Relaxed structures: Pm-3m CsHgF3(110) on Fm-3m Mg2Sn(110)

1 cell of CsHgF3(110) on 1 of Mg2Sn(110), with [001] along [1-10]; the film is strained by +4.2% and +4.2% in the plane and −4.3% along its normal. The learned potential PET-MAD placed the film on the substrate, for up to three pairs of terminations. DFT then relaxed up to 6 Å on each side of the interface, with the rest of the substrate held and the rest of the film rigid, and the same atoms of each slab alone.

The interface (7 Cs, 21 F, 7 Hg, 20 Mg and 10 Sn atoms), relaxed in r2SCAN+rVV10:
65
Lattice="4.7641 0 0 0 6.7374 0 0 0 60.48" pbc="T T F"
Sn 2.385 3.37 7.745
Mg 0.003 1.825 8.029
Mg 0.003 4.908 8.03
Sn 4.763 0 10.24
Mg 2.383 1.732 10.213
Mg 2.385 5.004 10.21
Mg 0 1.684 12.636
Sn 2.382 3.369 12.636
Mg 0 5.053 12.636
Sn 0 0 15.018
Mg 2.382 1.684 15.018
Mg 2.382 5.053 15.018
Mg 0 1.684 17.4
Sn 2.382 3.369 17.4
Mg 0 5.053 17.4
Sn 0 0 19.782
Mg 2.382 1.684 19.782
Mg 2.382 5.053 19.782
Mg 0 1.684 22.164
Sn 2.382 3.369 22.164
Mg 0 5.053 22.164
Sn 0 0 24.546
Mg 2.382 1.684 24.546
Mg 2.382 5.053 24.546
Sn 2.379 3.422 26.845
Mg 4.762 1.807 26.878
Mg 4.76 5.006 27.008
Mg 2.388 1.797 29.188
Sn 0.007 0.076 29.314
Mg 2.384 5.22 30.136
F 2.394 3.316 30.321
Hg 4.734 0.297 31.975
F 2.368 5.614 31.973
Cs 2.333 2.964 33.24
F 4.717 0.943 34.068
F 4.715 4.144 34.485
F 2.333 2.405 36.048
Hg 4.715 2.59 35.998
Cs 2.336 6.001 35.965
F 4.714 0.99 37.486
F 4.715 4.375 37.492
Cs 2.333 2.684 39.04
F 2.333 6.056 39.041
Hg 4.715 6.055 39.045
F 4.715 1.007 40.587
F 4.714 4.359 40.581
F 2.333 2.687 42.137
Hg 4.715 2.687 42.14
Cs 2.333 6.053 42.135
F 4.714 0.99 43.676
F 4.715 4.375 43.682
Cs 2.333 2.684 45.23
F 2.333 6.056 45.232
Hg 4.715 6.055 45.236
F 4.715 1.007 46.777
F 4.714 4.359 46.772
F 2.335 2.459 48.339
Hg 4.716 2.579 48.313
Cs 2.335 5.98 48.335
F 4.709 4.207 49.732
F 4.712 0.928 50.194
F 2.336 6.261 51.337
Cs 2.33 2.776 51.431
Hg 4.716 5.965 51.46
F 4.707 4.279 52.644

The strained slab of Pm-3m CsHgF3(110) alone (7 Cs, 21 F and 7 Hg atoms), relaxed in r2SCAN+rVV10:
35
Lattice="4.7641 0 0 0 6.7374 0 0 0 34.56" pbc="T T F"
F 4.702 4.333 6.817
Cs 2.321 2.855 8.002
Hg 4.703 6.017 8.001
F 2.321 6.26 8.132
F 4.704 1.015 9.229
F 4.703 4.268 9.713
F 2.322 2.513 11.098
Hg 4.704 2.612 11.101
Cs 2.321 6.005 11.093
F 4.704 1.029 12.629
F 4.705 4.414 12.634
Cs 2.322 2.723 14.183
F 2.322 6.095 14.184
Hg 4.704 6.094 14.188
F 4.705 1.046 15.729
F 4.704 4.398 15.724
F 2.322 2.726 17.279
Hg 4.704 2.725 17.283
Cs 2.322 6.092 17.278
F 4.704 1.029 18.819
F 4.705 4.414 18.825
Cs 2.322 2.723 20.373
F 2.322 6.095 20.374
Hg 4.704 6.094 20.378
F 4.705 1.046 21.92
F 4.704 4.398 21.914
F 2.325 2.498 23.482
Hg 4.705 2.618 23.456
Cs 2.324 6.019 23.478
F 4.699 4.246 24.875
F 4.701 0.967 25.336
F 2.326 6.3 26.48
Cs 2.32 2.815 26.573
Hg 4.706 6.004 26.602
F 4.697 4.318 27.786
